Relaxed structures from a DFT study of gaseous AlCl(AsH3); name: (arsine)chloroaluminium

They can include metastable forms and fragments. An ion may have rearranged or come apart. Learned potentials proposed many of the starting structures.

The neutral form of AlCl(AsH3) (1 Al, 1 As, 1 Cl and 3 H atoms, singlet), relaxed in ωB97X-D3(BJ):
6
pbc="F F F"
Al -2.259 -0.714 -1.134
Cl -0.455 -1.073 -2.295
As 0.11 0.345 0.731
H 0.526 0.976 2.044
H 0.961 1.243 -0.133
H 1.117 -0.776 0.787

The cation of AlCl(AsH3) (1 Al, 1 As, 1 Cl and 3 H atoms, charge +1, doublet), relaxed in ωB97X-D3(BJ):
6
pbc="F F F"
Al -1.218 -0.729 -1.366
Cl 0.336 -1.166 -2.641
As -0.024 0.292 0.645
H -0.855 0.743 1.8
H 0.79 1.495 0.297
H 0.971 -0.635 1.264

The anion of AlCl(AsH3) (1 Al, 1 As, 1 Cl and 3 H atoms, charge -1, doublet), relaxed in ωB97X-D3(BJ):
6
pbc="F F F"
Al -1.686 1.333 0.614
Cl -2.792 -0.393 -0.476
As 0.554 -0.014 0.108
H 1.804 0.772 0.458
H 0.985 -0.342 -1.324
H 1.135 -1.356 0.621
